Relaxed structures from a DFT study of P on N's site at the threading edge (a-type) dislocation in GaN (P63mc)

They can include metastable forms and reference structures, such as a clean host or a free molecule. Learned potentials proposed many of the starting structures, and made any amorphous part.

The defect in the dipole's cell (Ga340N339P), relaxed in r2SCAN:
680
Lattice="27.1054 0 -0.0001 1.511 27.6512 -0.0001 0 0 10.3674" pbc="T T T"
Ga 19.519 1.54 0
Ga 16.187 1.606 0
Ga 22.855 1.591 -0.001
Ga 12.81 1.778 0.002
Ga 26.247 1.753 0
Ga 2.555 1.94 0
Ga 9.419 1.955 0.002
Ga 17.882 4.284 0.001
Ga 21.159 4.27 0
Ga 14.592 4.382 -0.001
Ga 4.12 4.736 0.002
Ga 7.863 4.757 0.003
Ga 19.522 7.006 0.003
Ga 22.717 7.027 0
Ga 16.335 7.07 0.003
Ga 13.168 7.207 0
Ga 10.042 7.402 0
Ga 17.975 9.803 0.009
Ga 21.074 9.768 0.007
Ga 24.165 9.841 0.003
Ga 14.912 9.94 0.008
Ga 27.198 10.031 0.001
Ga 11.897 10.128 0.006
Ga 8.969 10.413 -0.001
Ga 19.522 12.543 0.015
Ga 22.584 12.559 0.005
Ga 16.498 12.691 0.013
Ga 25.6 12.743 -0.001
Ga 13.502 12.893 0.01
Ga 10.528 13.119 0.006
Ga 4.456 13.258 -0.001
Ga 7.517 13.28 0.002
Ga 21.048 15.261 0
Ga 18.058 15.426 0.013
Ga 15.077 15.664 0.018
Ga 12.079 15.859 0.01
Ga 2.908 15.965 -0.001
Ga 5.976 16.049 0.002
Ga 9.049 16.009 0.007
Ga 16.729 18.421 0.026
Ga 13.692 18.602 0.014
Ga 10.619 18.745 0.009
Ga 4.396 18.792 0.002
Ga 7.512 18.813 0.005
Ga 18.679 21.215 0.042
Ga 9.109 21.547 0.004
Ga 12.306 21.455 0.005
Ga 5.908 21.562 0.001
Ga 21.026 23.652 0.011
Ga 14.108 24.096 0.004
Ga 10.791 24.239 0.003
Ga 4.21 24.254 -0.001
Ga 7.504 24.294 0.001
Ga 19.341 26.477 0
Ga 15.916 26.681 0.004
Ga 26.149 26.668 0
Ga 2.45 26.851 0
Ga 12.537 26.852 0.003
Ga 5.836 27.004 0
Ga 9.168 27.003 0.001
Ga 19.674 18.098 0.141
P 20.763 20.195 0.264
N 22.483 18.04 1.849
N 24.17 9.846 1.946
N 27.212 10.041 1.943
N 3.035 10.369 1.924
N 8.943 10.415 1.928
N 5.988 10.646 1.902
N 22.577 12.565 1.939
N 25.587 12.758 1.938
N 1.438 13.058 1.936
N 10.533 13.131 1.944
N 4.44 13.287 1.93
N 7.528 13.309 1.933
N 21.037 15.26 1.923
N 18.038 15.4 1.943
N 24.032 15.451 1.926
N 26.981 15.773 1.934
N 2.893 15.984 1.937
N 9.058 16.028 1.945
N 5.974 16.064 1.941
N 25.371 18.49 1.931
N 1.301 18.693 1.938
N 4.393 18.8 1.944
N 7.511 18.821 1.948
N 23.51 21.167 1.876
N 15.437 21.316 1.938
N 26.632 21.35 1.935
N 2.711 21.492 1.947
N 19.518 1.516 1.965
N 16.19 1.578 1.967
N 22.852 1.561 1.965
N 12.81 1.75 1.967
N 26.249 1.724 1.964
N 2.56 1.915 1.967
N 9.415 1.934 1.969
N 5.992 2.096 1.975
N 17.881 4.269 1.963
N 21.161 4.253 1.962
N 24.467 4.325 1.962
N 14.586 4.366 1.964
N 0.727 4.491 1.964
N 11.239 4.537 1.967
N 4.166 4.708 1.973
N 7.815 4.73 1.975
N 19.523 7 1.958
N 22.73 7.021 1.956
N 16.323 7.066 1.96
N 25.952 7.134 1.955
N 13.121 7.207 1.96
N 2.091 7.353 1.953
N 9.892 7.412 1.957
N 5.212 7.793 1.953
N 6.78 7.805 1.954
N 17.977 9.806 1.954
N 21.077 9.769 1.951
N 14.906 9.945 1.955
N 11.879 10.141 1.951
N 19.525 12.548 1.95
N 16.5 12.69 1.953
N 13.509 12.91 1.954
N 15.079 15.678 1.962
N 12.084 15.876 1.952
N 16.678 18.423 1.959
N 13.669 18.622 1.955
N 10.614 18.758 1.951
N 18.589 21.101 2.016
N 9.103 21.546 1.954
N 12.282 21.459 1.954
N 5.909 21.559 1.952
N 21.022 23.604 1.988
N 17.476 23.877 1.964
N 24.581 23.891 1.963
N 14.104 24.076 1.964
N 27.982 24.091 1.956
N 4.211 24.235 1.959
N 10.79 24.225 1.962
N 7.504 24.281 1.961
N 19.343 26.441 1.972
N 22.712 26.439 1.97
N 15.922 26.64 1.967
N 26.147 26.632 1.964
N 2.45 26.822 1.962
N 12.538 26.827 1.965
N 5.832 26.979 1.966
N 9.172 26.981 1.967
N 19.561 18.048 2.077
Ga 22.333 19.822 2.485
Ga 17.847 0.657 2.592
Ga 21.189 0.653 2.591
Ga 14.463 0.83 2.595
Ga 24.585 0.818 2.592
Ga 0.89 1.006 2.594
Ga 11.075 1.014 2.596
Ga 4.307 1.18 2.592
Ga 7.674 1.183 2.593
Ga 16.216 3.429 2.594
Ga 19.518 3.366 2.594
Ga 22.826 3.41 2.593
Ga 12.878 3.59 2.595
Ga 26.182 3.561 2.593
Ga 2.481 3.753 2.598
Ga 9.495 3.775 2.599
Ga 5.992 3.973 2.599
Ga 17.908 6.112 2.597
Ga 21.133 6.096 2.595
Ga 14.686 6.21 2.596
Ga 24.37 6.166 2.593
Ga 0.527 6.326 2.592
Ga 11.448 6.377 2.595
Ga 3.817 6.53 2.593
Ga 8.174 6.554 2.596
Ga 19.519 8.838 2.6
Ga 16.401 8.907 2.602
Ga 22.649 8.858 2.598
Ga 13.322 9.05 2.602
Ga 25.757 8.969 2.597
Ga 1.702 9.178 2.597
Ga 10.291 9.244 2.601
Ga 4.612 9.549 2.591
Ga 7.378 9.567 2.592
Ga 17.977 11.636 2.606
Ga 21.059 11.596 2.601
Ga 24.136 11.676 2.595
Ga 14.94 11.786 2.604
Ga 27.158 11.883 2.592
Ga 11.945 11.991 2.6
Ga 3.01 12.19 2.592
Ga 8.973 12.236 2.596
Ga 5.99 12.401 2.594
Ga 19.508 14.36 2.609
Ga 22.585 14.377 2.592
Ga 16.487 14.516 2.609
Ga 25.596 14.589 2.589
Ga 13.517 14.757 2.604
Ga 1.446 14.89 2.589
Ga 10.526 14.963 2.599
Ga 4.451 15.091 2.594
Ga 7.508 15.113 2.597
Ga 21.059 17.028 2.613
Ga 17.998 17.188 2.639
Ga 24.037 17.264 2.596
Ga 15.103 17.525 2.612
Ga 26.955 17.611 2.585
Ga 12.099 17.713 2.601
Ga 2.875 17.806 2.592
Ga 5.957 17.884 2.594
Ga 9.047 17.85 2.597
Ga 16.88 20.251 2.598
Ga 25.153 20.316 2.603
Ga 1.161 20.518 2.586
Ga 13.808 20.457 2.595
Ga 4.328 20.627 2.589
Ga 7.503 20.65 2.592
Ga 10.667 20.589 2.594
Ga 19.124 22.916 2.607
Ga 22.936 22.907 2.59
Ga 15.719 23.129 2.593
Ga 26.352 23.16 2.582
Ga 2.582 23.318 2.587
Ga 12.405 23.289 2.592
Ga 5.869 23.39 2.59
Ga 9.133 23.379 2.592
Ga 21.028 25.516 2.59
Ga 17.58 25.717 2.591
Ga 24.48 25.721 2.591
Ga 14.184 25.909 2.593
Ga 27.897 25.918 2.59
Ga 4.173 26.072 2.59
Ga 7.502 26.122 2.591
Ga 10.823 26.065 2.592
Ga 19.736 19.801 2.848
N 22.38 19.805 4.312
N 21.126 6.102 4.549
N 14.71 6.211 4.549
N 24.345 6.172 4.546
N 0.446 6.319 4.542
N 11.532 6.364 4.545
N 3.561 6.489 4.522
N 8.438 6.511 4.524
N 19.516 8.833 4.545
N 16.403 8.897 4.546
N 22.642 8.853 4.541
N 13.338 9.032 4.543
N 25.741 8.958 4.537
N 1.665 9.158 4.532
N 10.332 9.22 4.537
N 4.54 9.533 4.503
N 7.454 9.551 4.505
N 17.968 11.622 4.546
N 21.056 11.586 4.54
N 24.142 11.662 4.534
N 14.928 11.763 4.545
N 27.166 11.864 4.532
N 11.939 11.969 4.543
N 3.009 12.182 4.523
N 8.979 12.228 4.528
N 5.992 12.364 4.513
N 19.495 14.347 4.544
N 22.589 14.36 4.524
N 16.462 14.488 4.548
N 25.61 14.569 4.525
N 13.502 14.734 4.547
N 1.457 14.875 4.528
N 10.516 14.948 4.539
N 4.46 15.072 4.527
N 7.501 15.094 4.531
N 21.047 17.016 4.518
N 17.956 17.154 4.55
N 24.032 17.242 4.518
N 26.959 17.595 4.524
N 12.088 17.698 4.546
N 2.879 17.794 4.533
N 9.038 17.838 4.541
N 5.956 17.875 4.537
N 16.819 20.256 4.534
N 25.16 20.326 4.545
N 1.167 20.518 4.538
N 4.328 20.629 4.542
N 10.655 20.586 4.548
N 7.498 20.65 4.545
N 26.344 23.189 4.549
N 2.579 23.339 4.55
N 17.843 0.682 4.56
N 21.191 0.677 4.559
N 14.46 0.862 4.557
N 24.585 0.851 4.555
N 0.889 1.038 4.557
N 11.075 1.041 4.559
N 4.312 1.215 4.562
N 7.669 1.216 4.563
N 16.217 3.446 4.556
N 19.517 3.382 4.555
N 22.824 3.43 4.554
N 12.885 3.608 4.556
N 26.174 3.582 4.553
N 2.468 3.77 4.561
N 9.508 3.787 4.563
N 5.993 4.034 4.574
N 17.912 6.117 4.55
N 15.092 17.505 4.555
N 13.78 20.452 4.551
N 22.906 22.945 4.558
N 19.114 22.955 4.561
N 15.719 23.149 4.563
N 12.403 23.305 4.557
N 5.868 23.406 4.551
N 9.131 23.393 4.553
N 21.023 25.541 4.568
N 17.575 25.762 4.556
N 24.478 25.755 4.556
N 14.182 25.94 4.557
N 27.897 25.954 4.553
N 4.176 26.102 4.555
N 7.501 26.144 4.556
N 10.818 26.091 4.558
N 19.635 19.807 4.726
Ga 4.885 7.71 5.087
Ga 7.11 7.728 5.09
Ga 22.45 18.141 5.149
Ga 23.399 21.109 5.136
Ga 18.436 21.188 5.122
Ga 19.518 1.538 5.183
Ga 16.187 1.605 5.185
Ga 22.855 1.589 5.183
Ga 12.81 1.777 5.186
Ga 26.247 1.753 5.183
Ga 2.555 1.941 5.184
Ga 9.418 1.956 5.186
Ga 5.992 2.13 5.182
Ga 17.882 4.282 5.184
Ga 21.159 4.269 5.184
Ga 24.46 4.344 5.181
Ga 14.592 4.38 5.183
Ga 0.707 4.506 5.179
Ga 11.259 4.548 5.181
Ga 4.12 4.736 5.185
Ga 7.863 4.757 5.187
Ga 19.522 7.004 5.187
Ga 22.717 7.026 5.184
Ga 16.335 7.067 5.187
Ga 25.907 7.136 5.181
Ga 13.166 7.203 5.184
Ga 1.945 7.345 5.18
Ga 10.042 7.4 5.184
Ga 17.974 9.798 5.194
Ga 21.074 9.764 5.191
Ga 24.165 9.84 5.188
Ga 14.907 9.93 5.193
Ga 27.197 10.032 5.185
Ga 11.895 10.125 5.19
Ga 3.013 10.367 5.179
Ga 8.968 10.412 5.183
Ga 5.99 10.569 5.169
Ga 19.52 12.536 5.197
Ga 22.582 12.556 5.19
Ga 16.484 12.667 5.201
Ga 25.597 12.746 5.183
Ga 13.497 12.888 5.193
Ga 1.448 13.047 5.181
Ga 10.525 13.117 5.189
Ga 4.454 13.258 5.183
Ga 7.515 13.28 5.186
Ga 21.046 15.251 5.203
Ga 18.014 15.366 5.228
Ga 24.039 15.442 5.179
Ga 15.063 15.655 5.196
Ga 26.992 15.757 5.177
Ga 12.069 15.857 5.194
Ga 2.903 15.965 5.183
Ga 5.972 16.049 5.186
Ga 9.043 16.009 5.19
Ga 19.544 17.964 5.155
Ga 16.669 18.414 5.211
Ga 25.362 18.476 5.159
Ga 13.656 18.605 5.198
Ga 1.298 18.68 5.18
Ga 10.602 18.746 5.193
Ga 4.391 18.792 5.185
Ga 7.504 18.813 5.189
Ga 15.392 21.319 5.208
Ga 26.63 21.357 5.182
Ga 2.709 21.497 5.182
Ga 9.094 21.549 5.189
Ga 12.263 21.462 5.193
Ga 5.904 21.563 5.185
Ga 21.028 23.652 5.195
Ga 17.466 23.935 5.194
Ga 24.576 23.913 5.178
Ga 14.098 24.104 5.188
Ga 27.977 24.119 5.181
Ga 10.784 24.244 5.187
Ga 4.21 24.256 5.183
Ga 7.501 24.297 5.185
Ga 19.339 26.475 5.184
Ga 22.717 26.47 5.182
Ga 15.917 26.678 5.187
Ga 26.147 26.665 5.183
Ga 2.451 26.853 5.184
Ga 12.534 26.856 5.187
Ga 5.835 27.005 5.184
Ga 9.166 27.006 5.185
Ga 19.999 19.992 6.889
N 19.519 1.518 7.149
N 22.852 1.562 7.149
N 26.249 1.724 7.148
N 12.809 1.753 7.15
N 17.881 4.27 7.147
N 21.161 4.255 7.145
N 24.467 4.326 7.145
N 14.586 4.367 7.148
N 0.727 4.491 7.148
N 19.523 7.003 7.142
N 22.73 7.022 7.14
N 16.324 7.069 7.144
N 25.951 7.135 7.139
N 13.122 7.209 7.145
N 2.091 7.354 7.136
N 9.892 7.413 7.141
N 5.212 7.793 7.136
N 6.78 7.805 7.137
N 17.978 9.812 7.139
N 21.077 9.774 7.135
N 24.169 9.849 7.131
N 14.907 9.95 7.14
N 27.211 10.042 7.127
N 11.879 10.142 7.135
N 3.035 10.369 7.108
N 8.943 10.415 7.112
N 5.989 10.646 7.086
N 19.527 12.56 7.133
N 22.575 12.576 7.125
N 16.504 12.703 7.142
N 25.586 12.762 7.122
N 13.51 12.912 7.138
N 1.439 13.057 7.119
N 10.534 13.132 7.128
N 4.441 13.287 7.114
N 7.529 13.309 7.116
N 21.042 15.294 7.122
N 24.031 15.457 7.109
N 15.082 15.684 7.141
N 26.984 15.773 7.119
N 12.086 15.877 7.136
N 2.894 15.984 7.121
N 9.059 16.027 7.129
N 5.974 16.064 7.125
N 19.582 18.095 7.07
N 22.489 18.14 7.091
N 25.389 18.487 7.1
N 13.674 18.621 7.141
N 1.306 18.693 7.121
N 4.396 18.8 7.128
N 7.513 18.821 7.132
N 10.617 18.758 7.136
N 23.485 21.144 7.104
N 18.529 21.18 7.084
N 26.637 21.354 7.129
N 2.713 21.492 7.133
N 9.105 21.545 7.141
N 12.286 21.457 7.145
N 5.91 21.559 7.137
N 24.586 23.893 7.142
N 14.102 24.078 7.147
N 27.982 24.092 7.141
N 4.211 24.235 7.143
N 10.79 24.224 7.147
N 7.505 24.281 7.145
N 15.919 26.647 7.15
N 26.148 26.634 7.147
N 2.451 26.823 7.146
N 12.537 26.828 7.15
N 5.832 26.979 7.15
N 16.19 1.58 7.151
N 2.56 1.915 7.151
N 9.414 1.934 7.153
N 5.992 2.096 7.158
N 11.239 4.538 7.151
N 4.166 4.708 7.156
N 7.815 4.731 7.159
N 18.048 15.44 7.16
N 16.69 18.446 7.155
N 15.451 21.307 7.16
N 21.022 23.606 7.169
N 17.467 23.901 7.153
N 19.343 26.445 7.156
N 22.712 26.439 7.154
N 9.172 26.981 7.151
Ga 24.034 17.285 7.731
Ga 22.131 19.949 7.71
Ga 25.138 20.307 7.734
Ga 17.848 0.66 7.776
Ga 21.189 0.653 7.775
Ga 14.461 0.834 7.778
Ga 24.585 0.819 7.776
Ga 0.89 1.006 7.777
Ga 11.075 1.015 7.78
Ga 4.307 1.18 7.776
Ga 7.674 1.183 7.777
Ga 16.217 3.431 7.778
Ga 19.518 3.368 7.777
Ga 22.826 3.411 7.776
Ga 12.877 3.592 7.779
Ga 26.182 3.562 7.777
Ga 2.481 3.754 7.781
Ga 9.494 3.776 7.783
Ga 5.992 3.973 7.782
Ga 17.908 6.114 7.781
Ga 21.133 6.097 7.779
Ga 14.686 6.212 7.78
Ga 24.37 6.168 7.777
Ga 0.526 6.327 7.776
Ga 11.448 6.378 7.779
Ga 3.817 6.53 7.777
Ga 8.174 6.555 7.78
Ga 19.52 8.841 7.784
Ga 16.403 8.911 7.786
Ga 22.649 8.86 7.782
Ga 25.757 8.971 7.78
Ga 13.324 9.053 7.786
Ga 1.702 9.178 7.781
Ga 10.292 9.244 7.785
Ga 4.612 9.549 7.775
Ga 7.378 9.567 7.776
Ga 17.981 11.645 7.79
Ga 21.059 11.603 7.784
Ga 24.134 11.681 7.778
Ga 14.945 11.794 7.789
Ga 27.157 11.884 7.775
Ga 11.947 11.993 7.783
Ga 3.011 12.19 7.775
Ga 8.974 12.236 7.78
Ga 5.99 12.401 7.777
Ga 19.515 14.377 7.791
Ga 22.582 14.394 7.776
Ga 16.497 14.539 7.797
Ga 25.594 14.595 7.769
Ga 13.523 14.762 7.785
Ga 1.447 14.889 7.772
Ga 10.528 14.963 7.782
Ga 4.452 15.091 7.778
Ga 7.509 15.113 7.78
Ga 21.034 17.104 7.755
Ga 18.077 17.281 7.809
Ga 15.124 17.531 7.789
Ga 26.959 17.612 7.765
Ga 12.106 17.714 7.785
Ga 2.878 17.806 7.774
Ga 5.959 17.884 7.778
Ga 9.05 17.85 7.781
Ga 16.972 20.271 7.788
Ga 1.162 20.517 7.768
Ga 13.823 20.454 7.784
Ga 4.329 20.627 7.773
Ga 7.504 20.649 7.777
Ga 10.672 20.588 7.781
Ga 19.111 22.908 7.77
Ga 22.942 22.912 7.755
Ga 15.722 23.133 7.772
Ga 26.351 23.16 7.766
Ga 2.582 23.318 7.77
Ga 12.407 23.289 7.776
Ga 5.87 23.391 7.774
Ga 9.134 23.379 7.776
Ga 21.026 25.515 7.773
Ga 17.577 25.73 7.777
Ga 24.481 25.722 7.77
Ga 14.185 25.91 7.778
Ga 27.897 25.919 7.773
Ga 4.173 26.072 7.774
Ga 7.502 26.122 7.775
Ga 10.823 26.064 7.777
N 17.845 0.684 9.744
N 21.192 0.68 9.743
N 14.459 0.865 9.741
N 24.586 0.852 9.739
N 0.889 1.036 9.741
N 11.076 1.04 9.743
N 4.312 1.213 9.746
N 7.67 1.214 9.747
N 16.217 3.448 9.739
N 19.517 3.384 9.739
N 22.824 3.431 9.737
N 12.885 3.609 9.74
N 26.174 3.583 9.737
N 2.468 3.769 9.745
N 9.509 3.787 9.747
N 17.912 6.119 9.734
N 21.126 6.104 9.732
N 14.711 6.213 9.733
N 24.345 6.173 9.73
N 0.446 6.319 9.725
N 11.533 6.366 9.729
N 3.562 6.489 9.706
N 8.439 6.512 9.708
N 19.516 8.837 9.729
N 16.405 8.901 9.73
N 22.642 8.854 9.725
N 13.343 9.038 9.727
N 25.741 8.959 9.72
N 1.666 9.157 9.715
N 10.335 9.222 9.721
N 4.542 9.533 9.686
N 7.455 9.552 9.688
N 17.972 11.63 9.729
N 21.057 11.591 9.723
N 24.142 11.664 9.717
N 14.941 11.779 9.73
N 27.168 11.863 9.715
N 11.945 11.973 9.727
N 3.011 12.182 9.706
N 8.982 12.229 9.712
N 5.994 12.364 9.697
N 19.506 14.353 9.722
N 22.597 14.368 9.709
N 16.495 14.53 9.734
N 25.619 14.567 9.707
N 13.518 14.743 9.731
N 1.463 14.874 9.71
N 10.524 14.951 9.723
N 4.464 15.072 9.711
N 7.505 15.095 9.715
N 21.037 17.04 9.684
N 24.08 17.239 9.664
N 15.149 17.518 9.736
N 26.97 17.594 9.709
N 12.115 17.702 9.731
N 2.886 17.794 9.716
N 9.05 17.84 9.725
N 5.962 17.876 9.721
N 22.187 19.868 9.71
N 25.123 20.296 9.692
N 13.86 20.448 9.739
N 1.155 20.514 9.722
N 4.327 20.629 9.727
N 10.685 20.586 9.734
N 7.507 20.65 9.73
N 22.914 22.948 9.727
N 19.114 22.997 9.74
N 15.736 23.149 9.741
N 26.337 23.18 9.735
N 2.578 23.336 9.733
N 12.414 23.3 9.74
N 5.869 23.404 9.735
N 9.136 23.39 9.737
N 17.574 25.774 9.743
N 24.479 25.76 9.738
N 14.186 25.934 9.742
N 27.895 25.95 9.737
N 4.176 26.1 9.739
N 7.503 26.142 9.74
N 10.821 26.087 9.742
N 5.994 4.033 9.758
N 18.12 17.278 9.754
N 17.067 20.276 9.754
N 21.029 25.544 9.753
Ga 4.886 7.71 10.271
Ga 7.111 7.729 10.274
Ga 22.514 18.023 10.315
Ga 23.496 21.166 10.319
Ga 5.992 2.129 10.366
Ga 24.46 4.345 10.365
Ga 0.708 4.506 10.363
Ga 11.259 4.549 10.364
Ga 25.908 7.137 10.364
Ga 1.945 7.345 10.364
Ga 3.014 10.367 10.363
Ga 5.991 10.569 10.353
Ga 1.451 13.046 10.364
Ga 24.055 15.432 10.362
Ga 27.001 15.754 10.361
Ga 25.387 18.466 10.358
Ga 1.308 18.678 10.366
Ga 15.503 21.31 10.362
Ga 26.614 21.345 10.354
Ga 2.704 21.496 10.365
Ga 17.465 23.942 10.365
Ga 24.579 23.927 10.366
Ga 27.976 24.114 10.365
Ga 22.717 26.474 10.365
